Relaxed crystal structures

PbCoIO6 (P312), relaxed in r2SCAN+rVV10:
{"group": "P312", "cell": {"a": 5.017, "c": 5.454}, "sites": [["Pb", "1a", 0, 0, 0], ["Co", "1d", "1/3", "2/3", 0.5], ["I", "1f", "2/3", "1/3", 0.5], ["O", "6l", 0.3763, 0.0002, 0.6945]]}

KPbIO6 (P312), relaxed in r2SCAN+rVV10:
{"group": "P312", "cell": {"a": 5.446, "c": 5.733}, "sites": [["K", "1a", 0, 0, 0], ["Pb", "1d", "1/3", "2/3", 0.5], ["I", "1f", "2/3", "1/3", 0.5], ["O", "6l", 0.3967, 0.0387, 0.6925]]}

PbNi3O6 (Cmcm), relaxed in r2SCAN+rVV10:
{"group": "Cmcm", "cell": {"a": 8.516, "b": 4.912, "c": 11.528}, "sites": [["Ni", "4a", 0, 0, 0], ["Ni", "8e", 0.3325, 0, 0], ["O", "8f", 0, 0.3529, 0.0871], ["O", "16h", 0.3242, 0.3232, 0.086], ["Pb", "4c", 0, 0.6901, 0.25]]}

Pb2Ni5O12 (P2/m), relaxed in r2SCAN+rVV10:
{"group": "P2/m", "cell": {"a": 5.028, "b": 8.712, "c": 6.039, "beta": 109.19}, "sites": [["Pb", "1b", 0, 0.5, 0], ["Pb", "1c", 0, 0, 0.5], ["Ni", "1d", 0.5, 0, 0], ["Ni", "2i", 0, 0.1612, 0], ["Ni", "2j", 0.5, 0.3267, 0], ["O", "2m", 0.2161, 0, 0.1724], ["O", "4o", 0.7469, 0.1711, 0.1709], ["O", "2n", 0.6911, 0.5, 0.176], ["O", "4o", 0.2545, 0.3081, 0.1752]]}

K2PbO3 (C2/m), relaxed in r2SCAN+rVV10:
{"group": "C2/m", "cell": {"a": 6.006, "b": 10.379, "c": 6.51, "beta": 108.35}, "sites": [["Pb", "4g", 0, 0.1673, 0], ["K", "2b", 0, 0.5, 0], ["K", "2c", 0, 0, 0.5], ["K", "4h", 0, 0.3465, 0.5], ["O", "4i", 0.1848, 0, 0.1973], ["O", "8j", 0.2616, 0.3076, 0.2011]]}

PbNi2TeO6 (Cmcm), relaxed in r2SCAN+rVV10:
{"group": "Cmcm", "cell": {"a": 8.99, "b": 5.203, "c": 11.784}, "sites": [["Te", "4a", 0, 0, 0], ["Ni", "8e", 0.3316, 0, 0], ["O", "8f", 0, 0.3168, 0.0881], ["O", "16h", 0.3441, 0.3412, 0.09], ["Pb", "4c", 0, 0.6295, 0.25]]}

PbNi3O6 (C2/m), relaxed in r2SCAN+rVV10:
{"group": "C2/m", "cell": {"a": 4.923, "b": 8.499, "c": 6.106, "beta": 108.72}, "sites": [["Ni", "2b", 0, 0.5, 0], ["Ni", "4g", 0, 0.1673, 0], ["Pb", "2c", 0, 0, 0.5], ["O", "4i", 0.216, 0, 0.172], ["O", "8j", 0.246, 0.3243, 0.1721]]}

PbNi3O6 (C2/m), relaxed in r2SCAN:
{"group": "C2/m", "cell": {"a": 4.942, "b": 8.522, "c": 6.144, "beta": 108.6}, "sites": [["Ni", "2b", 0, 0.5, 0], ["Ni", "4g", 0, 0.1673, 0], ["Pb", "2c", 0, 0, 0.5], ["O", "4i", 0.2142, 0, 0.1705], ["O", "8j", 0.2454, 0.3246, 0.1705]]}
